Relaxed structures: Fm-3m Pt(111) on Fm-3m PbF2(111)

9 cells of Pt(111) on 4 of PbF2(111), with [01-1] along [10-1]; the film is strained by −0.2% and −0.2% in the plane and +0.4% along its normal. The learned potential PET-MAD placed the film on the substrate, for up to three pairs of terminations. DFT then relaxed up to 6 Å on each side of the interface, with the rest of the substrate held and the rest of the film rigid, and the same atoms of each slab alone.

The interface (F48Pb24Pt54), relaxed in r2SCAN+rVV10:
126
Lattice="8.335 0 0 -4.1675 7.2183 0 0 0 46.08" pbc="T T F"
F -0.001 0.006 7.053
F 4.166 0.006 7.053
F -2.085 3.616 7.053
F 2.083 3.616 7.053
Pb 2.077 1.208 7.716
Pb 6.245 1.208 7.716
Pb -0.007 4.817 7.716
Pb 4.161 4.817 7.716
F -0.001 2.412 8.643
F 4.167 2.412 8.643
F -2.085 6.021 8.643
F 2.083 6.021 8.643
F 2.085 1.206 10.177
F 6.253 1.206 10.177
F 0.001 4.815 10.177
F 4.169 4.815 10.177
Pb -0.003 2.409 11.103
Pb 4.164 2.409 11.103
Pb -2.087 6.019 11.103
Pb 2.08 6.019 11.103
F 0 0 11.973
F 4.168 0 11.973
F -2.084 3.609 11.973
F 2.084 3.609 11.973
F 0 2.406 13.675
F 4.168 2.406 13.675
F -2.084 6.015 13.675
F 2.084 6.015 13.675
Pb 0 0 14.525
Pb 4.168 0 14.525
Pb -2.084 3.609 14.525
Pb 2.084 3.609 14.525
F 2.084 1.203 15.376
F 6.251 1.203 15.376
F 0 4.812 15.376
F 4.168 4.812 15.376
F 0 0 17.077
F 4.168 0 17.077
F -2.084 3.609 17.077
F 2.084 3.609 17.077
Pb 2.084 1.203 17.928
Pb 6.251 1.203 17.928
Pb 0 4.812 17.928
Pb 4.168 4.812 17.928
F 0 2.406 18.779
F 4.168 2.406 18.779
F -2.084 6.015 18.779
F 2.084 6.015 18.779
F 2.084 1.203 20.48
F 6.251 1.203 20.48
F 0 4.812 20.48
F 4.168 4.812 20.48
Pb -0.011 2.412 21.339
Pb 4.179 2.411 21.343
Pb -2.083 6.004 21.342
Pb 2.085 6.015 21.346
F -2.082 3.61 22.165
F 2.083 3.634 22.213
F 0.025 7.204 22.213
F 4.146 7.207 22.214
F 2.091 1.198 23.839
F 2.089 6.01 23.778
F -0.187 2.513 23.904
F 4.361 2.521 23.907
F -2.087 5.788 23.906
Pb 0.1 0.05 24.626
Pb 4.088 0.045 24.63
Pb 2.09 3.498 24.626
Pb -2.076 3.604 24.878
F 6.256 0.968 25.406
F 0.205 4.924 25.405
F 3.968 4.927 25.425
Pt 0.751 0.388 27.578
Pt 3.498 0.386 27.59
Pt 6.285 0.407 27.586
Pt 2.123 2.764 27.578
Pt 0.707 5.18 27.586
Pt 3.556 5.165 27.598
Pt -0.651 2.782 27.659
Pt 4.897 2.779 27.674
Pt -2.042 5.196 27.674
Pt 2.068 6.022 29.789
Pt 2.066 1.211 29.927
Pt 4.842 1.204 29.947
Pt 7.626 1.202 29.924
Pt 0.687 3.62 29.925
Pt 3.452 3.619 29.933
Pt -0.707 6.03 29.948
Pt 4.842 6.026 29.932
Pt 6.241 3.613 29.957
Pt 2.024 4.461 32.15
Pt 3.398 6.841 32.15
Pt 0.63 2.039 32.178
Pt 3.409 2.041 32.183
Pt 6.19 2.038 32.193
Pt -0.756 4.444 32.194
Pt 4.795 4.447 32.189
Pt 0.648 6.842 32.168
Pt -2.149 6.851 32.183
Pt 0.577 0.467 34.423
Pt 3.355 0.467 34.423
Pt 6.134 0.467 34.423
Pt -0.812 2.873 34.423
Pt 1.966 2.873 34.423
Pt 4.744 2.873 34.423
Pt -2.201 5.279 34.423
Pt 0.577 5.279 34.423
Pt 3.355 5.279 34.423
Pt 1.966 1.27 36.68
Pt 4.745 1.27 36.68
Pt 7.523 1.27 36.68
Pt 0.577 3.676 36.68
Pt 3.356 3.676 36.68
Pt 6.134 3.676 36.68
Pt -0.812 6.082 36.68
Pt 1.966 6.082 36.68
Pt 4.745 6.082 36.68
Pt 0.574 2.074 38.976
Pt 3.352 2.074 38.976
Pt 6.131 2.074 38.976
Pt -0.815 4.48 38.976
Pt 1.963 4.48 38.976
Pt 4.742 4.48 38.976
Pt -2.204 6.887 38.976
Pt 0.574 6.887 38.976
Pt 3.353 6.887 38.976

The strained slab of Fm-3m Pt(111) alone (Pt54), relaxed in r2SCAN+rVV10:
54
Lattice="8.335 0 0 -4.1675 7.2183 0 0 0 25.6" pbc="T T F"
Pt 0.915 0.275 7.134
Pt 3.693 0.275 7.134
Pt 6.471 0.275 7.134
Pt -0.475 2.681 7.134
Pt 2.304 2.681 7.134
Pt 5.082 2.681 7.134
Pt -1.864 5.087 7.134
Pt 0.914 5.087 7.134
Pt 3.693 5.087 7.134
Pt -0.55 1.118 9.429
Pt 2.228 1.118 9.429
Pt 5.007 1.118 9.429
Pt -1.939 3.524 9.429
Pt 0.839 3.524 9.429
Pt 3.618 3.524 9.429
Pt -3.328 5.931 9.429
Pt -0.55 5.931 9.429
Pt 2.228 5.93 9.429
Pt 0.773 1.957 11.677
Pt 3.551 1.957 11.677
Pt 6.33 1.957 11.677
Pt -0.616 4.363 11.677
Pt 2.162 4.363 11.677
Pt 4.941 4.363 11.677
Pt -2.005 6.769 11.677
Pt 0.773 6.769 11.677
Pt 3.551 6.769 11.677
Pt 0.691 0.4 13.928
Pt 3.469 0.4 13.928
Pt 6.247 0.4 13.928
Pt -0.698 2.806 13.928
Pt 2.08 2.806 13.928
Pt 4.858 2.806 13.928
Pt -2.088 5.212 13.928
Pt 0.691 5.212 13.928
Pt 3.469 5.212 13.928
Pt 2.08 1.203 16.184
Pt 4.859 1.203 16.184
Pt 7.637 1.203 16.184
Pt 0.691 3.609 16.184
Pt 3.469 3.609 16.184
Pt 6.248 3.609 16.184
Pt -0.698 6.015 16.184
Pt 2.08 6.015 16.184
Pt 4.859 6.015 16.184
Pt 0.688 2.008 18.48
Pt 3.466 2.008 18.48
Pt 6.245 2.008 18.48
Pt -0.701 4.414 18.48
Pt 2.077 4.414 18.48
Pt 4.855 4.414 18.48
Pt -2.091 6.82 18.48
Pt 0.688 6.82 18.48
Pt 3.466 6.82 18.48
